Relaxed structures: CaNi3ZnAl

In CaNi3ZnAl, every Ca atom was replaced by Sr, Y or La. Each began in the structure of CaNi3ZnAl, and the atoms and the lattice relaxed within its symmetry.

CaNi3ZnAl (P2/m), relaxed in PBEsol (our DFT code):
{"group": "P2/m", "cell": {"a": 4.931, "b": 3.943, "c": 5.07, "beta": 117.81}, "sites": [["Al", "1f", 0, 0.5, 0.5], ["Ca", "1a", 0, 0, 0], ["Ni", "1h", 0.5, 0.5, 0.5], ["Ni", "2m", 0.3283, 0, 0.6518], ["Zn", "1e", 0.5, 0.5, 0]]}

CaNi3ZnAl (P2/m), relaxed in OFR2 (VASP):
{"group": "P2/m", "cell": {"a": 4.938, "b": 3.937, "c": 5.087, "beta": 117.95}, "sites": [["Al", "1f", 0, 0.5, 0.5], ["Ca", "1a", 0, 0, 0], ["Ni", "1h", 0.5, 0.5, 0.5], ["Ni", "2m", 0.3269, 0, 0.6504], ["Zn", "1e", 0.5, 0.5, 0]]}

CaNi3ZnAl (P2/m), relaxed in r2SCAN+SOC (our DFT code):
{"group": "P2/m", "cell": {"a": 4.957, "b": 3.952, "c": 5.112, "beta": 117.95}, "sites": [["Al", "1f", 0, 0.5, 0.5], ["Ca", "1a", 0, 0, 0], ["Ni", "1h", 0.5, 0.5, 0.5], ["Ni", "2m", 0.3257, 0, 0.6497], ["Zn", "1e", 0.5, 0.5, 0]]}

CaNi3ZnAl (P2/m), relaxed in HSE06 (our DFT code):
{"group": "P2/m", "cell": {"a": 4.965, "b": 3.97, "c": 5.156, "beta": 117.94}, "sites": [["Al", "1f", 0, 0.5, 0.5], ["Ca", "1a", 0, 0, 0], ["Ni", "1h", 0.5, 0.5, 0.5], ["Ni", "2m", 0.3177, 0, 0.6513], ["Zn", "1e", 0.5, 0.5, 0]]}

CaNi3ZnAl (P2/m), relaxed in HSE12s+SOC (our DFT code):
{"group": "P2/m", "cell": {"a": 4.968, "b": 3.963, "c": 5.168, "beta": 118.16}, "sites": [["Al", "1f", 0, 0.5, 0.5], ["Ca", "1a", 0, 0, 0], ["Ni", "1h", 0.5, 0.5, 0.5], ["Ni", "2m", 0.3148, 0, 0.6549], ["Zn", "1e", 0.5, 0.5, 0]]}

CaNi3ZnAl (P2/m), relaxed in BLYP (SIESTA):
{"group": "P2/m", "cell": {"a": 5.06, "b": 4.01, "c": 5.239, "beta": 118.46}, "sites": [["Al", "1f", 0, 0.5, 0.5], ["Ca", "1a", 0, 0, 0], ["Ni", "1h", 0.5, 0.5, 0.5], ["Ni", "2m", 0.3241, 0, 0.6527], ["Zn", "1e", 0.5, 0.5, 0]]}

SrNi3ZnAl (P2/m), relaxed in PBEsol (our DFT code):
{"group": "P2/m", "cell": {"a": 5.065, "b": 3.922, "c": 5.261, "beta": 118.01}, "sites": [["Al", "1f", 0, 0.5, 0.5], ["Ni", "1h", 0.5, 0.5, 0.5], ["Ni", "2m", 0.3277, 0, 0.6481], ["Sr", "1a", 0, 0, 0], ["Zn", "1e", 0.5, 0.5, 0]]}

SrNi3ZnAl (P2/m), relaxed in r2SCAN+SOC (our DFT code):
{"group": "P2/m", "cell": {"a": 5.101, "b": 3.934, "c": 5.325, "beta": 118.26}, "sites": [["Al", "1f", 0, 0.5, 0.5], ["Ni", "1h", 0.5, 0.5, 0.5], ["Ni", "2m", 0.3243, 0, 0.6454], ["Sr", "1a", 0, 0, 0], ["Zn", "1e", 0.5, 0.5, 0]]}

SrNi3ZnAl (P2/m), relaxed in HSE06 (our DFT code):
{"group": "P2/m", "cell": {"a": 5.144, "b": 3.938, "c": 5.34, "beta": 118.21}, "sites": [["Al", "1h", 0.5, 0.5, 0.5], ["Ni", "1f", 0, 0.5, 0.5], ["Ni", "2m", 0.3381, 0, 0.6521], ["Sr", "1a", 0, 0, 0], ["Zn", "1e", 0.5, 0.5, 0]]}

SrNi3ZnAl (P2/m), relaxed in HSE12s+SOC (our DFT code):
{"group": "P2/m", "cell": {"a": 5.15, "b": 3.935, "c": 5.321, "beta": 117.9}, "sites": [["Al", "1h", 0.5, 0.5, 0.5], ["Ni", "1f", 0, 0.5, 0.5], ["Ni", "2m", 0.3456, 0, 0.6564], ["Sr", "1a", 0, 0, 0], ["Zn", "1e", 0.5, 0.5, 0]]}

SrNi3ZnAl (P2/m), relaxed in BLYP (SIESTA):
{"group": "P2/m", "cell": {"a": 5.214, "b": 3.98, "c": 5.461, "beta": 118.38}, "sites": [["Al", "1h", 0.5, 0.5, 0.5], ["Ni", "1f", 0, 0.5, 0.5], ["Ni", "2m", 0.3234, 0, 0.6451], ["Sr", "1a", 0, 0, 0], ["Zn", "1e", 0.5, 0.5, 0]]}

YNi3ZnAl (P2/m), relaxed in PBEsol (our DFT code):
{"group": "P2/m", "cell": {"a": 4.888, "b": 4.0, "c": 4.994, "beta": 118.53}, "sites": [["Al", "1f", 0, 0.5, 0.5], ["Ni", "1h", 0.5, 0.5, 0.5], ["Ni", "2m", 0.3287, 0, 0.6585], ["Y", "1a", 0, 0, 0], ["Zn", "1e", 0.5, 0.5, 0]]}

YNi3ZnAl (P2/m), relaxed in r2SCAN+SOC (our DFT code):
{"group": "P2/m", "cell": {"a": 4.918, "b": 4.012, "c": 5.031, "beta": 118.65}, "sites": [["Al", "1f", 0, 0.5, 0.5], ["Ni", "1h", 0.5, 0.5, 0.5], ["Ni", "2m", 0.3266, 0, 0.6577], ["Y", "1a", 0, 0, 0], ["Zn", "1e", 0.5, 0.5, 0]]}

YNi3ZnAl (P2/m), relaxed in HSE06 (our DFT code):
{"group": "P2/m", "cell": {"a": 4.924, "b": 4.03, "c": 5.057, "beta": 118.72}, "sites": [["Al", "1f", 0, 0.5, 0.5], ["Ni", "1h", 0.5, 0.5, 0.5], ["Ni", "2m", 0.318, 0, 0.6618], ["Y", "1a", 0, 0, 0], ["Zn", "1e", 0.5, 0.5, 0]]}

YNi3ZnAl (P2/m), relaxed in HSE12s+SOC (our DFT code):
{"group": "P2/m", "cell": {"a": 4.919, "b": 4.026, "c": 5.058, "beta": 118.62}, "sites": [["Al", "1f", 0, 0.5, 0.5], ["Ni", "1h", 0.5, 0.5, 0.5], ["Ni", "2m", 0.3151, 0, 0.6627], ["Y", "1a", 0, 0, 0], ["Zn", "1e", 0.5, 0.5, 0]]}

YNi3ZnAl (P2/m), relaxed in BLYP (SIESTA):
{"group": "P2/m", "cell": {"a": 4.975, "b": 4.089, "c": 5.128, "beta": 118.77}, "sites": [["Al", "1f", 0, 0.5, 0.5], ["Ni", "1h", 0.5, 0.5, 0.5], ["Ni", "2m", 0.3265, 0, 0.658], ["Y", "1a", 0, 0, 0], ["Zn", "1e", 0.5, 0.5, 0]]}

LaNi3ZnAl (P2/m), relaxed in PBEsol (our DFT code):
{"group": "P2/m", "cell": {"a": 5.011, "b": 4.026, "c": 5.155, "beta": 118.79}, "sites": [["Al", "1f", 0, 0.5, 0.5], ["La", "1a", 0, 0, 0], ["Ni", "1h", 0.5, 0.5, 0.5], ["Ni", "2m", 0.3299, 0, 0.657], ["Zn", "1e", 0.5, 0.5, 0]]}

LaNi3ZnAl (P2/m), relaxed in OFR2 (VASP):
{"group": "P2/m", "cell": {"a": 5.019, "b": 4.027, "c": 5.174, "beta": 119.02}, "sites": [["Al", "1f", 0, 0.5, 0.5], ["La", "1a", 0, 0, 0], ["Ni", "1h", 0.5, 0.5, 0.5], ["Ni", "2m", 0.3294, 0, 0.6569], ["Zn", "1e", 0.5, 0.5, 0]]}

LaNi3ZnAl (P2/m), relaxed in r2SCAN+SOC (our DFT code):
{"group": "P2/m", "cell": {"a": 5.056, "b": 4.041, "c": 5.204, "beta": 118.86}, "sites": [["Al", "1h", 0.5, 0.5, 0.5], ["La", "1a", 0, 0, 0], ["Ni", "1f", 0, 0.5, 0.5], ["Ni", "2m", 0.329, 0, 0.6561], ["Zn", "1e", 0.5, 0.5, 0]]}

LaNi3ZnAl (P2/m), relaxed in HSE06 (our DFT code):
{"group": "P2/m", "cell": {"a": 5.061, "b": 4.054, "c": 5.233, "beta": 118.89}, "sites": [["Al", "1h", 0.5, 0.5, 0.5], ["La", "1a", 0, 0, 0], ["Ni", "1f", 0, 0.5, 0.5], ["Ni", "2m", 0.3444, 0, 0.6612], ["Zn", "1e", 0.5, 0.5, 0]]}

LaNi3ZnAl (P2/m), relaxed in HSE12s+SOC (our DFT code):
{"group": "P2/m", "cell": {"a": 5.058, "b": 4.05, "c": 5.235, "beta": 118.79}, "sites": [["Al", "1h", 0.5, 0.5, 0.5], ["La", "1a", 0, 0, 0], ["Ni", "1f", 0, 0.5, 0.5], ["Ni", "2m", 0.3492, 0, 0.6632], ["Zn", "1e", 0.5, 0.5, 0]]}

LaNi3ZnAl (P2/m), relaxed in BLYP (SIESTA):
{"group": "P2/m", "cell": {"a": 5.123, "b": 4.105, "c": 5.289, "beta": 118.38}, "sites": [["Al", "1h", 0.5, 0.5, 0.5], ["La", "1a", 0, 0, 0], ["Ni", "1f", 0, 0.5, 0.5], ["Ni", "2m", 0.3291, 0, 0.6561], ["Zn", "1e", 0.5, 0.5, 0]]}

YNi3ZnAl (P2/m), held on the lattice of CaNi3ZnAl, relaxed in r2SCAN (our DFT code):
{"group": "P2/m", "cell": {"a": 4.957, "b": 3.952, "c": 5.112, "beta": 117.94}, "sites": [["Al", "1f", 0, 0.5, 0.5], ["Ni", "1h", 0.5, 0.5, 0.5], ["Ni", "2m", 0.3265, 0, 0.6571], ["Y", "1a", 0, 0, 0], ["Zn", "1e", 0.5, 0.5, 0]]}

YNi3ZnAl (P2/m), held on the lattice of CaNi3ZnAl, relaxed in PBEsol (our DFT code):
{"group": "P2/m", "cell": {"a": 4.931, "b": 3.943, "c": 5.07, "beta": 117.81}, "sites": [["Al", "1f", 0, 0.5, 0.5], ["Ni", "1h", 0.5, 0.5, 0.5], ["Ni", "2m", 0.3286, 0, 0.6583], ["Y", "1a", 0, 0, 0], ["Zn", "1e", 0.5, 0.5, 0]]}

YNi3ZnAl (P2/m), held on the lattice of CaNi3ZnAl, relaxed in r2SCAN+SOC (our DFT code):
{"group": "P2/m", "cell": {"a": 4.957, "b": 3.952, "c": 5.112, "beta": 117.95}, "sites": [["Al", "1f", 0, 0.5, 0.5], ["Ni", "1h", 0.5, 0.5, 0.5], ["Ni", "2m", 0.3264, 0, 0.6572], ["Y", "1a", 0, 0, 0], ["Zn", "1e", 0.5, 0.5, 0]]}

YNi3ZnAl (P2/m), held on the lattice of CaNi3ZnAl, relaxed in HSE06 (our DFT code):
{"group": "P2/m", "cell": {"a": 4.967, "b": 3.969, "c": 5.158, "beta": 118.01}, "sites": [["Al", "1f", 0, 0.5, 0.5], ["Ni", "1h", 0.5, 0.5, 0.5], ["Ni", "2m", 0.3175, 0, 0.6607], ["Y", "1a", 0, 0, 0], ["Zn", "1e", 0.5, 0.5, 0]]}

YNi3ZnAl (P2/m), held on the lattice of CaNi3ZnAl, relaxed in HSE12s+SOC (our DFT code):
{"group": "P2/m", "cell": {"a": 4.968, "b": 3.963, "c": 5.169, "beta": 118.17}, "sites": [["Al", "1f", 0, 0.5, 0.5], ["Ni", "1h", 0.5, 0.5, 0.5], ["Ni", "2m", 0.3145, 0, 0.6624], ["Y", "1a", 0, 0, 0], ["Zn", "1e", 0.5, 0.5, 0]]}

YNi3ZnAl (P2/m), held on the lattice of CaNi3ZnAl, relaxed in BLYP (SIESTA):
{"group": "P2/m", "cell": {"a": 5.059, "b": 4.01, "c": 5.238, "beta": 118.43}, "sites": [["Al", "1f", 0, 0.5, 0.5], ["Ni", "1h", 0.5, 0.5, 0.5], ["Ni", "2m", 0.326, 0, 0.6586], ["Y", "1a", 0, 0, 0], ["Zn", "1e", 0.5, 0.5, 0]]}
